Relaxed structures: P-3m1 Sm2O2S(01-11) on Fd-3m Si(100)

2 cells of Sm2O2S(01-11) on 4 of Si(100), with [2-1-10] along [011]; the film is strained by +2.2% and −1.3% in the plane and +0.2% along its normal. The learned potential PET-MAD placed the film on the substrate, for up to three pairs of terminations. DFT then relaxed up to 6 Å on each side of the interface, with the rest of the substrate held and the rest of the film rigid, and the same atoms of each slab alone.

The interface (8 H, 24 O, 12 S, 68 Si and 24 Sm atoms), relaxed in r2SCAN+rVV10:
136
Lattice="3.8403 0 0 0 15.3612 0 0 0 56" pbc="T T F"
H 1.923 1.659 7.587
H 1.923 5.5 7.587
H 1.923 9.34 7.587
H 1.923 13.18 7.587
H 1.915 3.691 8.737
H 1.915 7.531 8.737
H 1.915 11.371 8.737
H 1.915 15.211 8.737
Si 1.92 2.223 8.961
Si 1.92 6.063 8.961
Si 1.92 9.904 8.961
Si 1.92 13.744 8.961
Si 3.839 1.895 10.252
Si 3.839 5.736 10.252
Si 3.839 9.576 10.252
Si 3.839 13.416 10.252
Si 0 3.818 11.609
Si 0 7.658 11.609
Si 0 11.498 11.609
Si 0 15.339 11.609
Si 1.92 0.002 12.965
Si 1.92 3.842 12.965
Si 1.92 7.683 12.965
Si 1.92 11.523 12.965
Si 1.92 1.92 14.319
Si 1.92 5.76 14.319
Si 1.92 9.601 14.319
Si 1.92 13.441 14.319
Si 0 1.92 15.677
Si 0 5.76 15.677
Si 0 9.601 15.677
Si 0 13.441 15.677
Si 0 0 17.035
Si 0 3.84 17.035
Si 0 7.681 17.035
Si 0 11.521 17.035
Si 1.92 0 18.392
Si 1.92 3.84 18.392
Si 1.92 7.681 18.392
Si 1.92 11.521 18.392
Si 1.92 1.92 19.75
Si 1.92 5.76 19.75
Si 1.92 9.601 19.75
Si 1.92 13.441 19.75
Si 0 1.92 21.108
Si 0 5.76 21.108
Si 0 9.601 21.108
Si 0 13.441 21.108
Si 0 0 22.466
Si 0 3.84 22.466
Si 0 7.681 22.466
Si 0 11.521 22.466
Si 1.92 0 23.823
Si 1.92 3.84 23.823
Si 1.92 7.681 23.823
Si 1.92 11.521 23.823
Si 1.92 1.92 25.181
Si 1.92 5.76 25.181
Si 1.92 9.601 25.181
Si 1.92 13.441 25.181
Si 3.84 1.968 26.545
Si 0.013 5.719 26.548
Si 0.001 9.648 26.545
Si 3.827 13.402 26.548
Si 3.773 0.003 27.808
Si 0.068 7.682 27.806
Si 0.107 3.846 28.021
Si 3.734 11.528 28.02
Si 1.844 0.072 29.159
Si 1.997 7.753 29.158
Si 2.053 3.787 29.48
Si 1.787 11.469 29.479
Si 2.59 5.912 30.464
Si 1.244 13.593 30.463
Si 2.028 1.782 30.711
Si 1.813 9.464 30.71
O 2.756 6.316 32.119
O 1.075 13.996 32.117
Sm 0.864 5.362 33.126
Sm 2.967 13.042 33.127
Sm 0.97 1.001 33.342
Sm 2.86 8.681 33.343
S 2.841 3.283 33.366
S 0.989 10.963 33.366
O 0.934 7.515 34.045
O 2.896 15.196 34.045
O 0.933 5.023 35.377
O 2.897 12.703 35.377
Sm 2.853 3.945 36.077
Sm 0.976 11.626 36.077
S 0.956 1.671 36.207
S 2.874 9.352 36.207
Sm 0.942 7.106 36.433
Sm 2.887 14.787 36.432
O 2.861 6.027 37.177
O 0.968 13.708 37.177
O 2.875 3.441 38.345
O 0.954 11.121 38.345
Sm 0.953 2.434 39.033
Sm 2.874 10.114 39.033
S 2.873 0.098 39.261
S 0.953 7.779 39.261
Sm 2.877 5.439 39.488
Sm 0.956 13.12 39.488
O 0.955 4.434 40.174
O 2.876 12.115 40.174
O 0.954 1.897 41.363
O 2.875 9.578 41.363
Sm 2.874 0.89 42.051
Sm 0.953 8.571 42.051
S 2.873 6.235 42.278
S 0.953 13.916 42.278
Sm 0.956 3.895 42.506
Sm 2.877 11.576 42.506
O 2.876 2.891 43.192
O 0.955 10.571 43.192
O 2.874 0.347 44.285
O 0.954 8.027 44.285
Sm 2.875 6.997 44.924
Sm 0.954 14.678 44.924
S 0.951 4.68 45.146
S 2.871 12.361 45.146
Sm 2.875 2.414 45.411
Sm 0.955 10.095 45.411
O 0.955 1.373 46.037
O 2.875 9.054 46.037
O 2.875 6.432 47.082
O 0.954 14.113 47.082
Sm 0.953 5.439 47.765
Sm 2.873 13.12 47.765
Sm 0.955 0.777 48.181
S 2.874 3.235 48.174
Sm 2.875 8.457 48.181
S 0.954 10.916 48.174
O 0.955 7.478 48.727
O 2.875 15.158 48.727

The strained slab of P-3m1 Sm2O2S(01-11) alone (24 O, 12 S and 24 Sm atoms), relaxed in r2SCAN+rVV10:
60
Lattice="3.8403 0 0 0 15.3612 0 0 0 30.24" pbc="T T F"
O 2.872 6.634 6.86
O 0.952 14.315 6.86
S 2.873 3.207 7.482
Sm 0.953 5.591 7.453
S 0.953 10.888 7.482
Sm 2.873 13.271 7.453
Sm 0.952 0.998 7.868
Sm 2.873 8.678 7.868
O 0.952 7.65 8.608
O 2.872 15.331 8.608
O 0.952 5.023 9.686
O 2.873 12.704 9.686
Sm 2.873 3.952 10.372
Sm 0.953 11.633 10.372
S 0.953 1.705 10.614
S 2.873 9.386 10.613
Sm 0.953 7.1 10.843
Sm 2.873 14.781 10.843
O 2.873 6.013 11.527
O 0.953 13.693 11.527
O 2.873 3.471 12.694
O 0.953 11.151 12.694
Sm 0.952 2.464 13.382
Sm 2.872 10.144 13.382
S 2.871 0.128 13.61
S 0.951 7.809 13.61
Sm 2.875 5.469 13.837
Sm 0.955 13.149 13.837
O 0.954 4.464 14.523
O 2.874 12.145 14.523
O 0.953 1.927 15.712
O 2.873 9.608 15.712
Sm 2.872 0.92 16.4
Sm 0.952 8.601 16.4
S 2.871 6.265 16.627
S 0.951 13.946 16.627
Sm 0.955 3.925 16.855
Sm 2.875 11.606 16.855
O 2.874 2.921 17.541
O 0.954 10.601 17.541
O 2.873 0.377 18.634
O 0.952 8.057 18.634
Sm 2.873 7.027 19.273
Sm 0.952 14.708 19.273
S 0.949 4.71 19.495
S 2.869 12.391 19.495
Sm 2.873 2.444 19.76
Sm 0.953 10.124 19.76
O 0.953 1.403 20.386
O 2.873 9.084 20.386
O 2.873 6.462 21.431
O 0.952 14.143 21.431
Sm 0.951 5.469 22.114
Sm 2.871 13.15 22.114
Sm 0.953 0.807 22.531
S 2.872 3.265 22.523
Sm 2.873 8.487 22.531
S 0.952 10.946 22.523
O 0.953 7.508 23.075
O 2.873 15.188 23.075
